Relaxed structures: Fm-3m Pt(100) on P63/mcm Sc5Ge3(10-10)

12 cells of Pt(100) on 2 of Sc5Ge3(10-10), with [010] along [1-210]; the film is strained by +0.7% and −0.2% in the plane and −0.3% along its normal. The learned potential PET-MAD placed the film on the substrate, for up to three pairs of terminations. DFT then relaxed up to 6 Å on each side of the interface, with the rest of the substrate held and the rest of the film rigid, and the same atoms of each slab alone.

The interface (Ge24Pt72Sc40), relaxed in r2SCAN+rVV10:
136
Lattice="0 7.9262 0 -11.7778 0 0 0 0 38.4" pbc="T T F"
Sc -7.37 2.246 7.406
Sc -1.481 2.246 7.406
Sc -10.304 5.685 7.411
Sc -4.415 5.685 7.411
Ge -10.308 2.982 7.508
Ge -4.419 2.982 7.508
Ge -7.358 4.944 7.514
Ge -1.469 4.944 7.514
Sc -10.308 0.973 9.142
Sc -4.419 0.973 9.142
Sc -7.362 6.955 9.142
Sc -1.474 6.955 9.142
Sc -8.833 3.964 9.757
Sc -5.888 3.963 9.757
Sc -2.944 3.964 9.757
Sc 0.001 3.963 9.757
Ge -7.358 1.541 10.067
Ge -1.469 1.541 10.067
Ge -10.302 6.386 10.072
Ge -4.413 6.386 10.072
Ge -10.302 2.403 11.621
Ge -4.413 2.403 11.621
Ge -7.359 5.523 11.624
Ge -1.47 5.523 11.624
Sc -11.776 0 12.008
Sc -8.832 0.001 12.01
Sc -5.887 0 12.008
Sc -2.943 0.001 12.01
Sc -7.361 3.008 12.634
Sc -1.472 3.008 12.634
Sc -10.306 4.918 12.634
Sc -4.417 4.918 12.634
Ge -7.361 0.846 14.288
Ge -1.472 0.846 14.288
Sc -10.306 2.054 14.288
Sc -4.417 2.054 14.288
Sc -7.361 5.872 14.288
Sc -1.472 5.872 14.288
Ge -10.306 7.08 14.288
Ge -4.417 7.08 14.288
Sc -10.306 4.899 15.914
Sc -7.305 3 15.965
Sc -1.528 3 15.966
Sc -4.416 4.961 16.036
Sc -8.806 0.018 16.564
Sc -0.028 0.018 16.564
Sc -5.88 7.892 16.59
Sc -2.954 7.892 16.59
Ge -10.306 2.38 16.889
Ge -4.417 2.449 16.922
Ge -7.36 5.528 16.991
Ge -1.475 5.527 16.991
Ge -10.305 6.304 18.316
Ge -7.345 1.513 18.43
Ge -1.488 1.513 18.432
Ge -4.415 6.379 18.737
Sc -11.737 3.844 18.808
Sc -8.874 3.842 18.808
Sc -5.983 4.058 19.034
Sc -2.851 4.057 19.038
Sc -10.307 0.906 19.308
Sc -4.418 1.182 19.33
Sc -7.723 6.931 19.656
Sc -1.113 6.929 19.653
Pt -6.594 2.023 20.779
Pt -2.247 2.022 20.781
Pt -10.308 6.283 20.824
Pt -10.307 2.97 20.96
Pt -5.785 6.024 20.988
Pt -3.048 6.026 20.993
Pt -4.419 3.614 21.054
Pt -8.075 4.527 21.114
Pt -0.763 4.524 21.114
Pt -8.748 0.662 21.391
Pt -0.091 0.663 21.387
Pt -4.423 0.428 21.655
Pt -8.335 6.463 23.088
Pt -0.512 6.464 23.085
Pt -8.337 2.595 23.203
Pt -0.507 2.593 23.203
Pt -6.303 4.409 23.162
Pt -2.54 4.407 23.163
Pt -10.312 4.562 23.159
Pt -6.499 0.508 23.267
Pt -2.347 0.508 23.268
Pt -10.312 0.508 23.435
Pt -4.423 2.413 23.392
Pt -4.422 6.356 23.371
Pt -8.35 0.503 25.226
Pt -4.423 0.47 25.249
Pt -0.496 0.503 25.226
Pt -6.428 2.51 25.224
Pt -2.418 2.51 25.224
Pt -10.312 2.563 25.203
Pt -8.345 4.513 25.151
Pt -4.423 4.45 25.229
Pt -0.501 4.513 25.151
Pt -10.312 6.421 25.211
Pt -6.426 6.436 25.197
Pt -2.419 6.436 25.197
Pt -10.311 0.513 27.149
Pt -6.386 0.513 27.149
Pt -2.46 0.513 27.149
Pt -8.348 2.495 27.149
Pt -4.423 2.495 27.149
Pt -0.497 2.495 27.149
Pt -10.311 4.476 27.149
Pt -6.386 4.476 27.149
Pt -2.46 4.476 27.149
Pt -8.348 6.458 27.149
Pt -4.423 6.458 27.149
Pt -0.497 6.458 27.149
Pt -8.348 0.512 29.102
Pt -4.422 0.512 29.102
Pt -0.496 0.512 29.102
Pt -10.311 2.494 29.102
Pt -6.385 2.494 29.102
Pt -2.459 2.494 29.102
Pt -8.348 4.475 29.102
Pt -4.422 4.475 29.102
Pt -0.496 4.475 29.102
Pt -10.311 6.457 29.102
Pt -6.385 6.457 29.102
Pt -2.459 6.457 29.102
Pt -10.311 0.512 31.008
Pt -6.385 0.512 31.008
Pt -2.459 0.512 31.008
Pt -8.348 2.494 31.008
Pt -4.422 2.494 31.008
Pt -0.496 2.494 31.008
Pt -10.311 4.475 31.008
Pt -6.385 4.475 31.008
Pt -2.459 4.475 31.008
Pt -8.348 6.457 31.008
Pt -4.422 6.457 31.008
Pt -0.496 6.457 31.008

The strained slab of Fm-3m Pt(100) alone (Pt72), relaxed in r2SCAN+rVV10:
72
Lattice="0 7.9262 0 -11.7778 0 0 0 0 23.04" pbc="T T F"
Pt -8.35 0.507 6.716
Pt -4.424 0.507 6.716
Pt -0.498 0.508 6.716
Pt -10.313 2.489 6.717
Pt -6.387 2.489 6.716
Pt -2.461 2.489 6.716
Pt -8.35 4.471 6.716
Pt -4.424 4.471 6.716
Pt -0.498 4.471 6.716
Pt -10.313 6.452 6.716
Pt -6.387 6.452 6.716
Pt -2.461 6.452 6.716
Pt -10.313 0.507 8.619
Pt -6.387 0.507 8.618
Pt -2.461 0.508 8.618
Pt -8.35 2.489 8.618
Pt -4.424 2.489 8.618
Pt -0.498 2.489 8.618
Pt -10.313 4.47 8.618
Pt -6.387 4.47 8.618
Pt -2.461 4.471 8.618
Pt -8.35 6.452 8.618
Pt -4.424 6.452 8.618
Pt -0.498 6.452 8.619
Pt -8.35 0.507 10.553
Pt -4.425 0.507 10.553
Pt -0.499 0.507 10.553
Pt -10.313 2.489 10.553
Pt -6.387 2.489 10.553
Pt -2.462 2.489 10.553
Pt -8.35 4.47 10.553
Pt -4.425 4.47 10.553
Pt -0.499 4.47 10.553
Pt -10.313 6.452 10.553
Pt -6.387 6.451 10.553
Pt -2.462 6.452 10.553
Pt -10.314 0.507 12.494
Pt -6.388 0.507 12.494
Pt -2.462 0.507 12.494
Pt -8.351 2.489 12.494
Pt -4.425 2.489 12.494
Pt -0.499 2.489 12.494
Pt -10.314 4.47 12.494
Pt -6.388 4.47 12.494
Pt -2.462 4.47 12.494
Pt -8.351 6.452 12.494
Pt -4.425 6.452 12.494
Pt -0.499 6.452 12.494
Pt -8.35 0.506 14.448
Pt -4.424 0.506 14.448
Pt -0.498 0.506 14.448
Pt -10.313 2.487 14.448
Pt -6.387 2.487 14.448
Pt -2.461 2.487 14.448
Pt -8.35 4.469 14.448
Pt -4.424 4.469 14.448
Pt -0.498 4.469 14.448
Pt -10.313 6.45 14.448
Pt -6.387 6.45 14.448
Pt -2.461 6.45 14.448
Pt -10.313 0.506 16.353
Pt -6.387 0.506 16.353
Pt -2.461 0.506 16.353
Pt -8.35 2.488 16.353
Pt -4.424 2.488 16.353
Pt -0.498 2.488 16.353
Pt -10.313 4.469 16.353
Pt -6.387 4.469 16.353
Pt -2.461 4.469 16.353
Pt -8.35 6.451 16.353
Pt -4.424 6.451 16.353
Pt -0.498 6.451 16.353

The interface (Ge24Pt72Sc40), relaxed in r2SCAN+rVV10:
136
Lattice="0 7.9262 0 -11.7778 0 0 0 0 38.4" pbc="T T F"
Ge -10.301 2.271 7.396
Ge -4.412 2.271 7.396
Ge -7.353 5.652 7.398
Ge -1.464 5.652 7.398
Sc -5.889 0.003 7.837
Sc -0.001 0.003 7.837
Sc -8.833 7.922 7.836
Sc -2.944 7.922 7.836
Sc -7.371 3.044 8.249
Sc -1.482 3.044 8.249
Sc -10.317 4.881 8.243
Sc -4.428 4.881 8.243
Ge -7.364 0.907 10.063
Ge -1.475 0.907 10.063
Sc -10.31 2.044 10.062
Sc -4.421 2.044 10.062
Sc -7.362 5.883 10.065
Sc -1.473 5.883 10.065
Ge -10.309 7.018 10.062
Ge -4.42 7.018 10.062
Sc -7.366 3.022 11.716
Sc -1.477 3.022 11.716
Sc -10.306 4.904 11.716
Sc -4.417 4.904 11.716
Sc -8.833 0 12.331
Sc -5.889 0 12.331
Sc -2.945 0 12.331
Sc 0 0 12.331
Ge -10.306 2.405 12.742
Ge -4.417 2.405 12.742
Ge -7.361 5.522 12.742
Ge -1.472 5.522 12.742
Ge -7.361 1.559 14.208
Ge -1.472 1.559 14.208
Ge -10.306 6.368 14.208
Ge -4.417 6.368 14.208
Sc -8.833 3.963 14.619
Sc -5.889 3.963 14.619
Sc -2.945 3.963 14.619
Sc 0 3.963 14.619
Sc -1.475 6.931 15.161
Sc -10.313 0.944 15.268
Sc -4.412 0.949 15.261
Sc -7.365 7.002 15.297
Ge -1.466 4.748 16.82
Sc -1.491 1.862 16.852
Sc -7.363 1.999 16.894
Ge -10.244 3.076 16.901
Ge -4.478 3.088 16.902
Sc -10.368 5.997 16.906
Sc -4.372 6.009 16.904
Ge -7.362 4.921 16.966
Sc -1.486 6.934 18.334
Sc -10.071 0.947 18.808
Sc -4.636 0.986 18.793
Sc -2.885 3.763 19.046
Sc -7.356 7.016 18.98
Sc -0.049 3.684 19.056
Sc -8.967 4.248 19.244
Sc -5.774 4.241 19.254
Ge -1.529 1.347 19.463
Ge -7.373 1.975 19.527
Ge -10.996 6.32 19.602
Ge -3.788 6.344 19.597
Pt -1.504 6.199 20.923
Pt -11.472 0.473 21.037
Pt -3.324 0.46 21.07
Pt -9.457 2.361 21.063
Pt -5.321 2.353 21.072
Pt -9.12 6.413 21.068
Pt -5.652 6.409 21.091
Pt -1.503 2.828 21.32
Pt -7.385 4.324 21.293
Pt -7.391 0.462 21.368
Pt -11.146 4.485 21.368
Pt -3.638 4.481 21.366
Pt -9.408 0.463 23.207
Pt -5.383 0.462 23.218
Pt -1.502 0.508 23.202
Pt -11.282 2.443 23.204
Pt -3.504 2.444 23.209
Pt -11.353 6.492 23.2
Pt -3.433 6.484 23.209
Pt -7.396 2.452 23.261
Pt -9.326 4.453 23.322
Pt -5.46 4.451 23.327
Pt -1.502 4.524 23.33
Pt -7.396 6.416 23.26
Pt -11.325 0.501 25.194
Pt -7.396 0.493 25.188
Pt -3.461 0.501 25.195
Pt -9.364 2.458 25.22
Pt -5.426 2.458 25.222
Pt -1.503 2.471 25.194
Pt -7.396 4.447 25.236
Pt -11.316 4.463 25.216
Pt -3.469 4.462 25.218
Pt -9.367 6.457 25.221
Pt -5.421 6.456 25.224
Pt -1.502 6.472 25.224
Pt -9.356 0.498 27.15
Pt -5.43 0.498 27.15
Pt -1.504 0.498 27.15
Pt -11.319 2.48 27.15
Pt -7.393 2.48 27.15
Pt -3.467 2.48 27.15
Pt -9.356 4.461 27.15
Pt -5.43 4.461 27.15
Pt -1.504 4.461 27.15
Pt -11.319 6.443 27.15
Pt -7.393 6.443 27.15
Pt -3.467 6.443 27.15
Pt -11.318 0.497 29.104
Pt -7.392 0.497 29.104
Pt -3.466 0.497 29.104
Pt -9.355 2.479 29.104
Pt -5.429 2.479 29.104
Pt -1.503 2.479 29.104
Pt -11.318 4.46 29.104
Pt -7.392 4.46 29.104
Pt -3.466 4.46 29.104
Pt -9.355 6.442 29.104
Pt -5.429 6.442 29.104
Pt -1.503 6.442 29.104
Pt -9.355 0.497 31.009
Pt -5.429 0.497 31.009
Pt -1.503 0.497 31.009
Pt -11.318 2.479 31.009
Pt -7.392 2.479 31.009
Pt -3.466 2.479 31.009
Pt -9.355 4.461 31.009
Pt -5.429 4.461 31.009
Pt -1.503 4.461 31.009
Pt -11.318 6.442 31.009
Pt -7.392 6.442 31.009
Pt -3.466 6.442 31.009

The interface (Ge24Pt72Sc40), relaxed in r2SCAN+rVV10:
136
Lattice="0 7.9262 0 -11.7778 0 0 0 0 38.4" pbc="T T F"
Sc -10.307 1.072 7.442
Sc -4.418 1.072 7.442
Sc -7.362 6.857 7.444
Sc -1.474 6.857 7.444
Sc -11.774 3.963 7.975
Sc -8.833 3.964 7.972
Sc -5.885 3.963 7.975
Sc -2.944 3.964 7.972
Ge -7.356 1.539 8.109
Ge -1.468 1.539 8.109
Ge -10.304 6.387 8.113
Ge -4.415 6.387 8.113
Ge -10.302 2.418 9.819
Ge -4.413 2.418 9.819
Ge -7.359 5.509 9.822
Ge -1.47 5.509 9.822
Sc -8.832 0.001 10.181
Sc -5.889 0.002 10.179
Sc -2.943 0.001 10.181
Sc 0 0.002 10.179
Sc -7.362 2.99 10.826
Sc -1.474 2.99 10.826
Sc -10.306 4.936 10.826
Sc -4.417 4.936 10.826
Ge -7.361 0.846 12.47
Ge -1.472 0.846 12.47
Sc -10.306 2.054 12.47
Sc -4.417 2.054 12.47
Sc -7.361 5.872 12.47
Sc -1.472 5.872 12.47
Ge -10.306 7.08 12.47
Ge -4.417 7.08 12.47
Sc -7.361 3.008 14.123
Sc -1.472 3.008 14.123
Sc -10.306 4.918 14.123
Sc -4.417 4.918 14.123
Sc -11.762 0.026 14.737
Sc -2.945 0.001 14.745
Sc -5.905 7.898 14.737
Sc -8.834 0.001 14.754
Ge -4.451 2.402 15.121
Ge -1.441 5.524 15.121
Ge -10.271 2.398 15.2
Ge -7.399 5.529 15.2
Ge -7.367 1.548 16.592
Ge -1.466 1.549 16.632
Ge -10.298 6.382 16.595
Ge -4.421 6.378 16.633
Sc -2.945 3.962 16.92
Sc -11.774 3.927 17.004
Sc -5.894 4.003 17.005
Sc -8.835 3.964 17.153
Sc -4.48 0.983 17.567
Sc -1.409 6.943 17.567
Sc -10.268 0.891 17.885
Sc -7.402 7.042 17.883
Ge -4.09 3.099 19.221
Ge -1.798 4.828 19.221
Sc -7.342 1.974 19.273
Sc -10.317 5.964 19.279
Sc -1.462 1.738 19.415
Ge -10.478 3.167 19.424
Ge -7.208 4.767 19.417
Sc -4.435 6.185 19.416
Pt -5.009 0.725 20.102
Pt -0.888 7.197 20.104
Pt -8.837 0.013 20.166
Pt -10.994 1.281 20.889
Pt -6.689 6.651 20.883
Pt -5.224 4.17 21.046
Pt -0.7 3.746 21.063
Pt -8.838 3.959 21.058
Pt -3.087 2.154 21.314
Pt -2.816 5.762 21.314
Pt -6.936 2.046 21.647
Pt -10.753 5.857 21.646
Pt -2.955 7.918 23.033
Pt -1.002 1.878 23.078
Pt -4.907 6.029 23.069
Pt -8.993 1.879 23.17
Pt -10.796 3.816 23.248
Pt -6.888 4.088 23.246
Pt -8.691 6.029 23.165
Pt -10.844 7.913 23.209
Pt -6.839 7.92 23.214
Pt -4.897 1.938 23.29
Pt -2.954 3.956 23.276
Pt -1.011 5.974 23.294
Pt -2.935 1.955 25.143
Pt -2.974 5.954 25.143
Pt -1.016 0.006 25.174
Pt -10.825 1.947 25.158
Pt -6.905 1.986 25.166
Pt -0.986 3.929 25.178
Pt -8.842 3.954 25.161
Pt -4.921 3.98 25.178
Pt -10.779 5.922 25.165
Pt -6.859 5.959 25.157
Pt -8.843 7.916 25.176
Pt -4.892 7.902 25.173
Pt -8.842 1.972 27.105
Pt -4.916 1.972 27.105
Pt -0.99 1.972 27.105
Pt -10.805 3.954 27.105
Pt -6.879 3.954 27.105
Pt -2.953 3.954 27.105
Pt -8.842 5.935 27.105
Pt -4.916 5.935 27.105
Pt -0.99 5.935 27.105
Pt -10.805 7.917 27.105
Pt -6.879 7.917 27.105
Pt -2.953 7.917 27.105
Pt -10.804 1.971 29.059
Pt -6.878 1.971 29.059
Pt -2.953 1.971 29.059
Pt -8.841 3.953 29.059
Pt -4.915 3.953 29.059
Pt -0.99 3.953 29.059
Pt -10.804 5.934 29.059
Pt -6.878 5.934 29.059
Pt -2.953 5.934 29.059
Pt -8.841 7.916 29.059
Pt -4.915 7.916 29.059
Pt -0.99 7.916 29.059
Pt -8.842 1.971 30.964
Pt -4.916 1.971 30.964
Pt -0.99 1.971 30.964
Pt -10.805 3.953 30.964
Pt -6.879 3.953 30.964
Pt -2.953 3.953 30.964
Pt -8.842 5.934 30.964
Pt -4.916 5.934 30.964
Pt -0.99 5.934 30.964
Pt -10.805 7.916 30.964
Pt -6.879 7.916 30.964
Pt -2.953 7.916 30.964
